Relaxed point defects in As2O5 (C2/c)

Each is one defect in a periodic cell, named by the atoms that it adds and removes. Nearby atoms may have rearranged, and its site needn't be the most stable one. Unless it was free, the lattice is the bulk crystal's, which may come from another functional.

One O vacancy (As24O59, charge +2), loosely relaxed in r2SCAN:
83
Lattice="6.3315 -8.3013 -0.0133 2.5873 8.3013 -6.1228 3.7442 8.3013 6.1095" pbc="T T T"
As 8.264 1.583 -4.606
As 5.086 5.701 -4.605
O 7.136 2.686 -3.898
O 3.982 6.673 -3.76
O 5.903 4.723 -3.46
O 9.019 0.637 -3.444
As 4.456 8.324 -3.07
As 7.471 4.057 -2.797
O 6.193 -0.636 -2.69
O 3.089 3.564 -2.749
O 9.234 3.583 -2.702
O 6.199 7.762 -2.679
O 8.045 5.729 -2.46
O 4.948 1.613 -2.354
O 4.897 9.991 -2.398
O 8.099 -2.592 -2.32
O 7.102 -4.965 -1.69
O 3.774 7.668 -1.564
As 6.999 -1.56 -1.537
O 3.824 -0.674 -1.526
As 3.828 2.612 -1.546
As 10.127 2.641 -1.547
As 6.959 6.767 -1.549
O 10.174 7.647 -1.54
O 6.978 11.783 -1.546
O 6.86 3.353 -1.403
O 5.868 5.737 -0.756
O 2.702 1.634 -0.724
O 9.019 1.661 -0.715
O 9.057 9.963 -0.684
O 5.874 14.099 -0.736
O 5.907 -2.597 -0.629
O 4.717 -4.736 -0.39
O 1.43 -0.561 -0.363
O 7.742 -0.568 -0.396
O 7.774 7.707 -0.412
O 4.565 11.962 -0.436
As 6.482 -4.264 -0.297
O 4.55 3.583 -0.346
As 3.174 0.008 -0.008
As 9.493 0.009 -0.023
As 9.512 8.293 -0.018
As 6.345 12.465 -0.049
As 6.277 4.148 0.105
O 4.917 8.84 0.324
O 11.267 8.925 0.341
O 8.04 -3.598 0.389
O 4.913 0.569 0.387
O 8.043 4.725 0.358
O 8.105 13 0.356
O 6.807 10.82 0.647
O 3.653 -1.631 0.735
O 3.621 6.648 0.66
O 9.981 6.656 0.678
O 6.812 -5.632 0.801
O 6.793 2.551 0.824
O 2.505 0.67 1.523
O 8.84 0.657 1.502
As 2.528 5.693 1.533
As 8.862 5.679 1.509
O 8.881 8.941 1.522
As 5.715 9.81 1.461
O 5.735 13.161 1.472
As 5.663 1.523 1.569
O 5.644 4.868 1.562
O 4.584 10.838 2.205
O 7.715 -1.64 2.319
O 7.738 6.646 2.337
O 4.56 2.532 2.37
O 6.466 8.861 2.649
O 6.452 0.557 2.716
O 3.27 4.709 2.686
O 9.672 4.711 2.651
As 5.103 12.434 2.928
As 8.205 0.006 3.038
As 8.194 8.282 3.045
As 5.027 4.167 3.079
O 3.615 7.738 3.403
O 6.797 3.642 3.471
O 8.679 1.652 3.739
O 5.507 5.794 3.776
As 7.564 2.622 4.571
As 4.396 6.792 4.576

One O vacancy (As24O59, charge +1, atomic moments summing to 0.8 μB), relaxed in r2SCAN:
83
Lattice="6.3315 -8.3013 -0.0133 2.5873 8.3013 -6.1228 3.7442 8.3013 6.1095" pbc="T T T"
As 8.21 1.54 -4.585
As 5.037 5.712 -4.592
O 7.063 2.498 -3.808
O 3.929 6.72 -3.794
O 9.038 0.635 -3.431
O 5.775 4.729 -3.438
As 4.45 8.332 -3.066
As 7.535 4.149 -2.977
O 6.189 -0.657 -2.676
O 3.075 3.556 -2.743
O 9.348 3.616 -2.684
O 6.171 7.761 -2.682
O 8.066 5.854 -2.405
O 4.932 9.953 -2.359
O 8.096 -2.598 -2.302
O 4.952 1.601 -2.338
O 7.075 -4.953 -1.668
As 3.835 2.612 -1.55
As 10.149 2.639 -1.554
O 3.775 7.658 -1.552
O 10.137 7.65 -1.555
O 6.989 11.787 -1.563
As 6.994 -1.572 -1.513
O 3.814 -0.676 -1.523
O 6.931 3.479 -1.502
As 6.966 6.812 -1.528
O 5.857 14.087 -0.753
O 2.71 1.642 -0.719
O 9.045 1.659 -0.703
O 5.873 5.8 -0.705
O 9.063 9.971 -0.674
O 5.91 -2.597 -0.59
O 4.688 -4.729 -0.371
O 7.74 -0.565 -0.389
O 1.416 -0.545 -0.389
O 4.573 3.599 -0.385
O 7.749 7.781 -0.372
O 4.609 11.899 -0.385
As 6.462 -4.28 -0.25
As 6.344 12.457 -0.053
As 3.165 0.006 0.001
As 6.313 4.166 0.022
As 3.17 8.314 -0.013
As 9.505 8.292 -0.015
O 11.274 8.86 0.327
O 8.069 13.049 0.317
O 8.042 -3.639 0.415
O 4.914 0.55 0.383
O 8.073 4.713 0.362
O 4.931 8.82 0.352
O 3.614 -1.633 0.735
O 6.797 2.533 0.721
O 3.609 6.641 0.663
O 9.971 6.65 0.673
O 6.831 10.821 0.661
O 6.771 -5.68 0.805
O 2.5 0.68 1.516
O 8.846 0.652 1.506
As 5.683 1.536 1.524
O 5.68 4.833 1.533
As 2.52 5.684 1.537
As 8.862 5.674 1.512
O 8.902 8.932 1.541
As 5.726 9.816 1.466
O 5.737 13.151 1.486
O 4.591 10.823 2.233
O 7.707 -1.645 2.314
O 4.578 2.527 2.345
O 7.74 6.643 2.343
O 6.464 0.585 2.691
O 3.287 4.708 2.677
O 9.671 4.712 2.663
O 6.477 8.868 2.655
As 5.095 12.429 2.945
As 8.197 0.002 3.037
As 5.041 4.162 3.052
As 8.198 8.28 3.053
O 3.6 7.723 3.402
O 6.809 3.63 3.454
O 5.504 5.8 3.748
O 8.682 1.644 3.751
As 7.567 2.623 4.575
As 4.389 6.78 4.571

One As vacancy (As23O60, charge -5), loosely relaxed in r2SCAN:
83
Lattice="6.3315 -8.3013 -0.0133 2.5873 8.3013 -6.1228 3.7442 8.3013 6.1095" pbc="T T T"
As 4.982 5.767 -4.555
O 3.879 6.89 -3.854
O 7.148 2.571 -3.781
O 5.728 4.858 -3.389
As 7.691 3.981 -3.171
As 4.461 0.048 -3.062
O 9.458 1.137 -3.057
As 4.531 8.402 -3.012
O 6.232 7.615 -2.763
O 6.181 -0.538 -2.666
O 3.046 3.626 -2.695
O 9.459 3.737 -2.561
O 8.078 -2.453 -2.44
O 8.072 5.687 -2.381
O 4.928 1.675 -2.347
O 5.288 9.835 -2.109
As 10.13 2.381 -1.802
O 6.985 -4.774 -1.612
As 6.953 6.642 -1.587
O 10.042 7.551 -1.616
As 6.964 -1.55 -1.526
O 3.793 -0.626 -1.542
As 3.801 2.653 -1.53
O 6.947 3.475 -1.491
O 3.948 7.574 -1.469
O 7.018 11.81 -1.513
O 8.656 9.804 -1.02
O 5.805 14.086 -0.776
O 5.883 -2.521 -0.707
O 2.677 1.661 -0.732
O 5.843 5.747 -0.664
O 4.502 -4.556 -0.554
O 9.207 1.639 -0.539
O 4.61 11.765 -0.496
O 7.806 -0.562 -0.436
O 1.398 -0.529 -0.399
O 7.71 7.564 -0.372
O 4.577 3.553 -0.32
As 9.384 8.382 -0.111
As 6.199 12.411 -0.074
As 3.147 0.03 -0.001
As 6.376 4.111 0.007
As 3.241 8.253 0
O 10.794 9.418 -0.014
As 6.268 -4.328 0.072
O 8.168 -3.56 0.294
O 4.913 0.598 0.295
O 8.132 4.752 0.355
O 7.937 13.137 0.373
O 5.004 8.726 0.488
O 6.728 -5.784 0.643
O 3.543 -1.621 0.669
O 6.853 2.461 0.742
O 9.992 6.813 0.725
O 6.805 10.854 0.742
O 3.712 6.638 0.752
O 5.687 -3.413 1.506
O 8.877 0.542 1.52
O 2.637 0.709 1.541
As 5.711 1.478 1.513
As 2.606 5.591 1.508
As 8.865 5.777 1.477
O 8.699 8.975 1.477
As 5.686 9.849 1.529
O 5.598 13.108 1.478
O 5.793 4.748 1.568
O 7.726 6.699 2.343
O 4.534 10.824 2.291
O 7.83 -1.749 2.356
O 4.619 2.464 2.352
O 6.424 0.323 2.498
O 9.603 4.797 2.637
O 3.418 4.665 2.674
O 6.448 8.949 2.754
As 8.182 -0.081 3.042
As 11.324 4.181 3.017
As 5.194 4.062 3.123
O 6.79 3.437 3.532
O 3.629 7.73 3.469
O 8.518 1.607 3.586
O 5.558 5.78 3.787
As 4.407 6.736 4.59
As 7.579 2.357 4.835

One As vacancy (As23O60, charge -4, atomic moments summing to 0.9 μB), loosely relaxed in r2SCAN:
83
Lattice="6.3315 -8.3013 -0.0133 2.5873 8.3013 -6.1228 3.7442 8.3013 6.1095" pbc="T T T"
As 5.016 5.74 -4.555
O 7.371 2.621 -3.926
O 3.918 6.839 -3.82
O 5.804 4.797 -3.422
As 7.746 4.08 -3.153
As 4.453 0.036 -3.074
O 9.468 1.132 -3.058
As 4.54 8.393 -3.007
O 6.244 7.605 -2.77
O 6.19 -0.531 -2.687
O 3.014 3.617 -2.669
O 9.492 3.758 -2.573
O 8.072 -2.493 -2.407
O 4.928 1.676 -2.364
O 8.111 5.724 -2.342
O 5.296 9.829 -2.109
As 10.142 2.384 -1.801
O 6.993 3.465 -1.56
As 6.963 6.671 -1.568
O 10.034 7.561 -1.613
O 6.934 -4.786 -1.55
As 6.97 -1.527 -1.546
O 3.802 -0.628 -1.544
As 3.8 2.636 -1.532
O 3.957 7.573 -1.463
O 7.018 11.814 -1.516
O 8.656 9.809 -1.012
O 5.812 14.081 -0.755
O 5.861 -2.486 -0.73
O 2.674 1.661 -0.719
O 5.857 5.718 -0.699
O 4.466 -4.519 -0.548
O 9.209 1.638 -0.547
O 4.609 11.752 -0.486
O 7.797 -0.556 -0.441
O 1.405 -0.541 -0.401
O 4.603 3.552 -0.356
O 7.697 7.582 -0.343
As 9.387 8.386 -0.106
As 6.199 12.403 -0.064
As 3.15 0.014 0.002
As 6.393 4.096 -0.025
As 3.238 8.252 0.002
O 10.79 9.433 -0.016
As 6.205 -4.2 0.051
O 8.098 -3.608 0.333
O 4.908 0.596 0.289
O 8.136 4.728 0.345
O 7.948 13.106 0.397
O 4.99 8.71 0.515
O 3.559 -1.635 0.665
O 6.849 2.451 0.678
O 3.669 6.602 0.715
O 9.986 6.796 0.72
O 6.794 10.839 0.749
O 6.525 -5.695 0.802
O 5.675 -3.305 1.51
O 8.876 0.541 1.519
O 2.621 0.696 1.536
As 5.711 1.485 1.497
O 5.801 4.733 1.543
As 2.572 5.583 1.517
As 8.868 5.757 1.475
O 8.715 8.98 1.483
As 5.676 9.841 1.543
O 5.584 13.082 1.498
O 4.616 2.469 2.333
O 7.731 6.681 2.344
O 4.53 10.802 2.35
O 7.811 -1.742 2.359
O 6.431 0.347 2.493
O 3.405 4.656 2.659
O 9.597 4.774 2.651
O 6.45 8.939 2.758
As 8.182 -0.072 3.046
As 11.306 4.155 3.043
As 5.19 4.063 3.109
O 6.788 3.429 3.512
O 3.622 7.721 3.47
O 8.524 1.616 3.594
O 5.551 5.777 3.771
As 4.404 6.727 4.589
As 7.568 2.374 4.827

One interstitial O atom (As24O61, charge -2), loosely relaxed in r2SCAN:
85
Lattice="6.3315 -8.3013 -0.0133 2.5873 8.3013 -6.1228 3.7442 8.3013 6.1095" pbc="T T T"
As 8.277 1.536 -4.591
As 5.121 5.741 -4.63
O 7.145 2.521 -3.794
O 3.988 6.684 -3.779
O 5.892 4.782 -3.461
O 9.058 0.622 -3.391
As 7.613 4.168 -3.091
As 4.462 8.321 -3.074
As 1.396 4.115 -3.026
O 6.218 -0.551 -2.659
O 9.372 3.599 -2.693
O 6.19 7.74 -2.693
O 3.045 3.517 -2.628
O 4.82 1.657 -2.491
O 8.127 -2.505 -2.373
O 8.112 5.787 -2.368
O 4.947 9.955 -2.368
O 3.795 -0.67 -1.556
As 10.154 2.62 -1.552
O 6.967 3.498 -1.577
As 6.995 6.775 -1.554
O 7.023 -4.783 -1.527
As 7.001 -1.546 -1.535
O 10.227 7.635 -1.527
O 3.837 7.65 -1.542
O 7.016 11.755 -1.534
As 3.788 2.494 -1.392
O 2.392 1.536 -0.992
O 5.857 -2.516 -0.743
O 9.046 1.639 -0.724
O 5.929 5.808 -0.668
O 5.865 14.028 -0.743
O 9.192 9.965 -0.598
O 4.639 -4.779 -0.452
O 4.535 3.774 -0.528
O 7.795 7.783 -0.457
O 1.381 -0.657 -0.352
O 7.799 -0.56 -0.414
O 4.621 11.857 -0.374
As 3.077 0.083 -0.079
As 6.286 -4.164 -0.041
As 6.297 4.088 -0.019
As 3.195 8.293 -0.006
As 9.551 8.278 -0.015
As 6.379 12.417 -0.008
O 4.476 1.268 0.051
O 4.934 8.884 0.317
O 8.041 -3.541 0.39
O 8.089 4.627 0.379
O 8.108 13.025 0.353
O 11.306 8.727 0.476
O 6.719 2.45 0.607
O 6.806 -5.774 0.721
O 3.611 -1.552 0.658
O 9.959 6.599 0.65
O 3.653 6.65 0.684
O 6.846 10.782 0.695
O 5.656 -3.493 1.5
O 5.705 -0.301 1.457
O 2.455 0.679 1.501
O 8.934 0.665 1.516
As 5.719 1.329 1.504
O 5.705 4.771 1.516
As 8.876 5.612 1.51
O 8.878 8.889 1.51
As 5.716 9.805 1.509
O 5.755 13.074 1.528
As 2.536 5.693 1.55
O 7.782 6.599 2.349
O 4.617 10.795 2.338
O 7.809 -1.586 2.394
O 4.696 2.433 2.406
O 6.449 8.707 2.549
O 3.329 4.663 2.642
O 9.699 4.679 2.654
O 6.905 1.217 2.978
As 5.115 4.059 3.04
As 8.203 8.272 3.034
As 8.322 0.067 3.094
O 3.693 7.661 3.378
O 6.889 3.729 3.521
O 5.529 5.735 3.744
O 9.013 1.539 3.996
As 7.642 2.497 4.434
As 4.408 6.692 4.56

One interstitial O atom (As24O61, charge -1, atomic moments summing to 0.9 μB), loosely relaxed in r2SCAN:
85
Lattice="6.3315 -8.3013 -0.0133 2.5873 8.3013 -6.1228 3.7442 8.3013 6.1095" pbc="T T T"
As 8.285 1.543 -4.591
As 5.129 5.73 -4.624
O 7.156 2.532 -3.796
O 3.996 6.682 -3.787
O 5.904 4.771 -3.462
O 9.059 0.608 -3.406
As 7.628 4.165 -3.08
As 4.464 8.316 -3.073
As 1.356 4.142 -3.05
O 6.203 -0.551 -2.671
O 3.046 3.571 -2.673
O 9.375 3.595 -2.691
O 6.191 7.727 -2.683
O 4.849 1.658 -2.474
O 8.122 -2.496 -2.384
O 8.109 5.784 -2.35
O 4.947 9.949 -2.37
O 3.763 -0.665 -1.58
As 10.16 2.618 -1.551
O 6.962 3.481 -1.573
O 7.016 -4.772 -1.532
As 7.004 -1.53 -1.548
As 3.783 2.557 -1.491
As 6.982 6.761 -1.533
O 3.831 7.648 -1.542
O 10.247 7.64 -1.518
O 7.019 11.753 -1.535
O 2.482 1.6 -0.907
O 5.881 -2.496 -0.719
O 9.046 1.642 -0.724
O 5.906 5.776 -0.674
O 5.879 14.045 -0.748
O 9.155 9.964 -0.628
O 4.539 3.674 -0.457
O 4.633 -4.713 -0.402
O 1.391 -0.618 -0.371
O 7.793 -0.554 -0.409
O 7.792 7.766 -0.441
O 4.623 11.867 -0.38
As 3.089 0.066 -0.073
As 6.332 -4.139 -0.017
As 6.317 4.072 -0.015
As 3.195 8.303 -0.008
As 9.549 8.277 -0.015
As 6.372 12.433 -0.013
O 4.611 1.049 0.091
O 4.934 8.89 0.319
O 8.074 -3.552 0.383
O 8.089 4.622 0.377
O 11.296 8.777 0.441
O 8.107 13.032 0.35
O 6.746 2.423 0.626
O 6.811 -5.773 0.708
O 3.622 -1.567 0.652
O 9.964 6.608 0.658
O 3.66 6.662 0.692
O 6.843 10.805 0.697
O 5.696 -3.479 1.522
O 5.698 -0.371 1.517
O 2.481 0.673 1.506
O 8.924 0.667 1.517
As 5.7 1.357 1.503
O 5.707 4.744 1.518
As 8.864 5.627 1.502
As 2.551 5.693 1.548
O 8.874 8.906 1.505
As 5.707 9.829 1.501
O 5.727 13.097 1.512
O 7.759 6.615 2.325
O 4.606 10.809 2.341
O 7.809 -1.596 2.386
O 4.656 2.421 2.386
O 6.448 8.767 2.576
O 3.333 4.672 2.656
O 9.674 4.699 2.663
O 6.779 1.003 2.915
As 5.095 4.056 3.042
As 8.191 8.274 3.022
As 8.314 0.054 3.088
O 3.696 7.695 3.392
O 6.874 3.637 3.465
O 5.54 5.728 3.741
O 8.915 1.605 3.916
As 7.646 2.571 4.536
As 4.425 6.705 4.552

One interstitial As atom (As25O60, charge +5), loosely relaxed in r2SCAN:
85
Lattice="6.3315 -8.3013 -0.0133 2.5873 8.3013 -6.1228 3.7442 8.3013 6.1095" pbc="T T T"
As 8.216 1.593 -4.692
As 5.147 5.683 -4.614
O 7.124 2.511 -3.793
O 4.05 6.722 -3.791
O 8.98 0.548 -3.557
O 5.915 4.78 -3.423
As 7.623 -4.116 -3.073
As 7.638 4.132 -3.107
As 4.238 8.335 -3.09
O 6.199 -0.544 -2.805
O 9.382 3.521 -2.762
O 3.029 3.56 -2.704
O 6.517 7.89 -2.685
O 8.213 5.757 -2.411
O 4.89 9.873 -2.356
O 8.086 -2.449 -2.292
O 4.98 1.602 -2.278
O 6.984 -4.807 -1.557
As 6.79 -1.583 -1.632
O 3.931 -0.707 -1.598
As 10.169 2.672 -1.552
O 7.018 3.485 -1.563
As 3.853 2.64 -1.547
As 7.196 6.71 -1.48
O 3.833 7.599 -1.543
O 10.053 7.564 -1.517
O 6.988 11.809 -1.543
O 5.906 5.844 -0.803
O 8.995 9.864 -0.849
O 5.771 -2.536 -0.7
O 2.784 1.618 -0.651
O 9.124 1.58 -0.714
O 5.865 14.117 -0.72
O 4.606 -4.819 -0.37
O 1.426 -0.529 -0.405
O 7.482 -0.404 -0.428
O 4.612 3.64 -0.415
O 4.607 11.897 -0.37
O 7.781 7.743 -0.302
As 3.139 -0.085 -0.223
As 6.332 4.16 -0.065
As 6.34 -4.174 -0.029
As 3.429 8.326 0.007
As 9.502 8.323 0.036
As 6.352 12.479 0.003
O 8.075 -3.547 0.325
O 8.079 4.773 0.311
O 11.236 8.891 0.269
O 8.089 13.078 0.327
O 5.015 8.853 0.469
O 4.997 0.513 0.572
O 6.847 -5.799 0.69
O 3.643 -1.598 0.666
As 6.894 0.846 0.731
O 6.862 2.507 0.697
O 3.616 6.71 0.698
O 9.991 6.713 0.738
O 6.849 10.849 0.686
O 8.617 0.613 1.417
O 5.692 -3.509 1.495
O 5.709 4.747 1.496
As 2.53 5.651 1.52
As 8.845 5.711 1.506
O 8.863 9.082 1.495
O 5.711 13.155 1.536
O 2.788 0.629 1.611
As 5.761 9.93 1.589
O 7.775 -1.624 2.347
As 4.523 0.841 2.281
O 4.523 2.504 2.313
O 7.713 6.735 2.262
O 4.544 10.855 2.308
O 6.395 0.509 2.431
O 3.349 4.757 2.686
O 9.629 4.793 2.705
O 6.491 8.938 2.744
As 8.221 8.347 2.961
As 5.098 4.134 3.062
As 8.288 -0.125 3.245
O 6.806 3.572 3.39
O 3.668 7.749 3.421
O 8.638 1.574 3.683
O 5.571 5.798 3.733
As 7.545 2.592 4.549
As 4.43 6.715 4.566

One interstitial As atom (As25O60, charge +3), loosely relaxed in r2SCAN:
85
Lattice="6.3315 -8.3013 -0.0133 2.5873 8.3013 -6.1228 3.7442 8.3013 6.1095" pbc="T T T"
As 8.311 1.495 -4.608
As 5.112 5.668 -4.57
O 4.014 6.632 -3.704
O 7.258 2.458 -3.608
O 9.053 0.549 -3.408
O 5.936 4.694 -3.423
As 7.687 4.244 -3.163
As 4.466 8.286 -3.051
O 3.029 3.56 -2.704
O 9.403 3.666 -2.722
O 6.227 7.759 -2.692
O 6.198 -0.555 -2.637
O 8.11 -2.55 -2.355
O 4.934 1.663 -2.263
O 8.107 5.78 -2.32
O 4.935 9.93 -2.327
As 10.213 2.706 -1.588
O 6.996 -4.856 -1.547
As 6.978 -1.599 -1.545
O 3.803 -0.659 -1.517
As 3.756 2.652 -1.49
O 7.004 3.524 -1.497
As 7.002 6.818 -1.534
O 3.819 7.643 -1.499
O 10.148 7.615 -1.52
O 6.977 11.747 -1.494
As 7.104 1.691 -1.318
O 8.997 1.731 -0.78
O 5.848 -2.555 -0.732
O 5.858 5.824 -0.732
O 9.039 9.912 -0.692
O 5.874 14.068 -0.681
O 2.693 1.648 -0.649
O 4.604 -4.775 -0.36
O 1.402 -0.551 -0.354
O 7.765 -0.537 -0.442
O 4.576 3.661 -0.381
O 7.752 7.73 -0.336
O 4.584 11.898 -0.344
As 6.34 -4.186 -0.052
As 3.135 -0.025 0.011
As 9.5 8.286 0.011
As 6.353 12.445 0.035
As 6.241 4.297 0.083
As 3.251 8.169 0.085
O 8.071 -3.602 0.36
O 4.904 0.511 0.395
O 8.009 4.676 0.419
O 11.249 8.846 0.376
O 4.909 8.851 0.381
O 8.091 12.971 0.414
O 6.702 2.4 0.543
O 6.814 -5.781 0.739
O 3.621 -1.654 0.71
O 3.647 6.564 0.738
O 9.95 6.64 0.704
O 6.8 10.794 0.714
O 5.689 -3.469 1.46
O 2.511 0.647 1.55
O 8.846 0.629 1.494
As 8.84 5.669 1.541
As 5.687 9.833 1.546
O 5.68 13.103 1.54
As 5.619 1.454 1.597
O 5.66 4.829 1.604
As 2.493 5.617 1.58
O 8.866 8.957 1.565
O 7.72 -1.644 2.333
O 4.555 2.537 2.314
O 4.541 10.8 2.334
O 7.712 6.642 2.356
O 6.47 0.562 2.727
O 3.279 4.681 2.748
O 9.614 4.703 2.69
O 6.462 8.88 2.717
As 11.355 4.124 3.029
As 8.167 8.262 3.048
As 8.235 -0.04 3.083
As 5.034 4.134 3.141
O 6.77 3.51 3.403
O 3.626 7.685 3.418
O 8.691 1.6 3.753
O 5.526 5.752 3.829
As 7.566 2.574 4.582
As 4.391 6.75 4.614

One interstitial As atom (As25O60, charge +4, atomic moments summing to 0.9 μB), loosely relaxed in r2SCAN:
85
Lattice="6.3315 -8.3013 -0.0133 2.5873 8.3013 -6.1228 3.7442 8.3013 6.1095" pbc="T T T"
As 8.212 1.597 -4.682
As 5.128 5.654 -4.623
O 7.118 2.509 -3.779
O 4.032 6.7 -3.819
O 8.958 0.524 -3.561
O 5.9 4.756 -3.423
As 4.513 0.02 -3.095
As 7.621 4.14 -3.099
As 4.234 8.325 -3.116
O 6.264 -0.531 -2.693
O 3.032 3.495 -2.73
O 9.352 3.516 -2.75
O 6.576 7.929 -2.68
O 8.135 -2.564 -2.387
O 8.204 5.774 -2.428
O 4.85 9.868 -2.345
O 4.988 1.59 -2.24
O 6.977 -4.838 -1.558
As 6.963 -1.622 -1.623
O 3.897 -0.721 -1.589
O 3.901 7.552 -1.584
O 9.986 7.628 -1.553
O 6.962 11.797 -1.553
As 3.84 2.622 -1.527
As 10.125 2.643 -1.542
O 7.012 3.511 -1.53
As 7.223 6.742 -1.472
O 9.057 1.527 -0.754
O 5.895 5.892 -0.832
O 8.982 9.915 -0.794
O 5.852 -2.532 -0.733
O 2.739 1.615 -0.668
O 5.859 14.105 -0.704
O 4.602 -4.782 -0.374
O 7.835 -0.675 -0.441
O 1.435 -0.532 -0.371
O 4.601 3.655 -0.419
O 4.564 11.88 -0.374
O 7.784 7.762 -0.261
As 3.175 -0.072 -0.179
As 6.341 -4.166 -0.035
As 6.311 4.242 -0.049
As 3.356 8.216 -0.046
As 9.507 8.353 0.046
As 6.338 12.441 -0.01
O 11.241 8.923 0.245
O 8.088 -3.572 0.335
O 8.067 4.914 0.255
O 8.082 13.016 0.335
O 4.952 8.835 0.406
O 4.83 0.507 0.553
As 7.023 1.077 0.644
O 6.811 10.791 0.649
O 6.839 -5.792 0.702
O 3.627 -1.637 0.669
O 10.041 6.745 0.737
O 3.682 6.667 0.753
O 6.865 2.756 0.881
O 8.688 0.641 1.436
O 5.687 -3.509 1.496
O 5.652 4.84 1.503
As 2.521 5.655 1.526
As 8.903 5.723 1.492
O 8.918 9.066 1.549
As 5.74 9.846 1.55
O 5.701 13.083 1.512
O 2.733 0.621 1.651
O 7.764 -1.607 2.335
O 6.412 0.61 2.349
As 4.557 0.856 2.256
O 4.488 2.524 2.31
O 7.79 6.713 2.307
O 4.546 10.779 2.311
O 9.634 4.712 2.639
O 3.301 4.746 2.71
O 6.51 8.884 2.702
As 5.037 12.403 3.028
As 5.055 4.165 3.058
As 8.246 -0.078 3.199
O 6.766 3.629 3.425
O 3.624 7.783 3.467
O 8.592 1.62 3.674
O 5.522 5.819 3.748
As 7.517 2.631 4.561
As 4.402 6.748 4.598

O in place of one As atom (As23O61, charge +1), loosely relaxed in r2SCAN:
84
Lattice="6.3315 -8.3013 -0.0133 2.5873 8.3013 -6.1228 3.7442 8.3013 6.1095" pbc="T T T"
O 8.244 1.734 -4.639
As 5.188 5.625 -4.646
O 7.243 2.439 -3.937
O 4.163 6.619 -3.716
O 5.957 4.618 -3.514
As 4.683 8.279 -3.152
As 7.709 4.147 -3.086
O 9.262 0.165 -2.753
O 9.421 3.508 -2.774
O 6.195 -0.553 -2.73
O 3.007 3.59 -2.692
O 6.316 7.744 -2.67
O 4.923 1.647 -2.37
O 8.175 5.771 -2.369
O 8.076 -2.527 -2.332
O 5.022 9.865 -2.288
As 6.958 -1.5 -1.563
O 3.821 -0.655 -1.569
As 3.804 2.625 -1.554
As 10.184 2.58 -1.573
O 7.037 3.452 -1.593
O 3.592 7.682 -1.59
O 6.961 11.824 -1.572
O 6.924 -4.826 -1.52
As 7.07 6.73 -1.514
O 10.188 7.664 -1.51
O 5.875 5.761 -0.802
O 8.945 9.942 -0.77
O 5.837 -2.467 -0.724
O 2.684 1.641 -0.734
O 9.041 1.704 -0.662
O 5.868 14.111 -0.713
O 4.514 -4.643 -0.382
O 1.45 -0.587 -0.376
O 7.672 -0.493 -0.391
O 4.603 3.602 -0.424
O 7.779 7.726 -0.364
O 4.585 11.904 -0.429
As 6.243 -4.095 -0.054
As 3.174 0 -0.063
As 6.345 4.131 -0.037
As 9.519 8.364 0.033
As 6.317 12.461 -0.033
As 9.387 0.076 0.072
O 11.211 8.972 0.163
O 4.898 0.587 0.35
O 8.079 4.749 0.319
O 8.085 12.999 0.339
O 8.032 -3.667 0.399
O 4.842 8.836 0.376
O 3.546 6.691 0.617
O 3.673 -1.613 0.694
O 6.805 2.504 0.666
O 9.979 6.702 0.715
O 6.759 10.803 0.655
O 6.599 -5.878 0.751
O 5.712 -3.466 1.515
O 2.516 0.701 1.476
As 5.683 1.538 1.515
O 5.697 4.818 1.481
As 2.478 5.681 1.507
As 8.855 5.702 1.5
O 8.831 9.019 1.517
As 5.657 9.831 1.505
O 5.674 13.107 1.512
O 8.795 0.724 1.56
O 7.733 -1.603 2.33
O 4.565 2.539 2.312
O 7.729 6.682 2.312
O 4.544 10.81 2.342
O 6.438 0.559 2.677
O 9.612 4.721 2.664
O 3.307 4.759 2.651
O 6.446 8.87 2.652
As 11.345 4.148 3.03
As 5.049 4.175 3.027
As 8.2 8.315 3.016
As 8.196 0.031 3.078
O 6.767 3.601 3.409
O 3.613 7.771 3.424
O 8.632 1.684 3.742
O 5.505 5.816 3.723
As 7.507 2.631 4.593
As 4.39 6.781 4.566

O in place of one As atom (As23O61, charge +3), loosely relaxed in r2SCAN:
84
Lattice="6.3315 -8.3013 -0.0133 2.5873 8.3013 -6.1228 3.7442 8.3013 6.1095" pbc="T T T"
As 5.192 5.619 -4.652
O 8.217 1.594 -4.637
O 7.407 2.238 -3.85
O 4.179 6.597 -3.699
O 6.007 4.586 -3.549
As 4.668 8.278 -3.167
As 4.428 0.031 -3.049
As 7.741 4.268 -3.025
O 6.185 -0.536 -2.764
O 9.406 3.517 -2.807
O 9.256 0.093 -2.724
O 3.004 3.615 -2.676
O 6.307 7.774 -2.683
O 8.074 -2.513 -2.32
O 4.921 1.652 -2.339
O 8.186 5.864 -2.335
O 5 9.884 -2.331
As 6.981 -1.437 -1.592
O 3.813 -0.659 -1.55
As 10.196 2.6 -1.58
O 7.061 3.476 -1.61
O 3.627 7.653 -1.581
O 6.956 11.815 -1.564
O 6.913 -4.802 -1.473
As 3.791 2.635 -1.54
As 6.983 6.752 -1.51
O 10.33 7.669 -1.501
O 5.838 5.752 -0.799
O 5.803 -2.367 -0.745
O 2.677 1.648 -0.719
O 9.041 1.694 -0.724
O 9.002 9.929 -0.733
O 5.87 14.118 -0.734
O 1.449 -0.588 -0.368
O 7.701 -0.474 -0.394
O 4.602 3.601 -0.409
O 7.675 7.81 -0.391
O 11.06 8.402 -0.391
O 4.57 11.931 -0.433
O 4.597 -4.735 -0.292
As 6.258 -3.926 -0.102
As 3.167 0.003 -0.05
As 9.43 0.093 0.04
As 6.326 4.102 -0.01
As 6.316 12.481 -0.033
As 9.319 8.322 0.095
O 8.036 4.723 0.338
O 8.091 12.991 0.341
O 8.019 -3.589 0.383
O 4.895 0.56 0.389
O 4.867 8.88 0.352
O 3.677 -1.612 0.706
O 6.804 2.479 0.65
O 3.579 6.729 0.653
O 9.827 6.668 0.675
O 6.759 10.834 0.672
O 6.541 -6.101 0.842
O 5.741 -3.482 1.521
O 2.473 0.709 1.467
O 8.845 0.799 1.508
As 5.691 1.527 1.529
O 5.705 4.803 1.503
As 2.507 5.714 1.515
As 5.654 9.862 1.513
O 5.655 13.139 1.509
As 8.775 5.662 1.555
O 8.859 9.067 1.562
O 7.764 -1.552 2.336
O 4.587 2.523 2.342
O 7.68 6.72 2.309
O 4.541 10.835 2.366
O 3.293 4.737 2.639
O 6.502 0.593 2.709
O 9.592 4.735 2.713
O 6.45 8.905 2.662
As 8.281 0.094 2.987
As 5.04 4.17 3.043
As 11.357 4.17 3.025
O 3.66 7.801 3.403
O 6.793 3.624 3.455
O 8.682 1.705 3.743
O 5.509 5.807 3.724
As 7.544 2.635 4.598
As 4.406 6.787 4.559
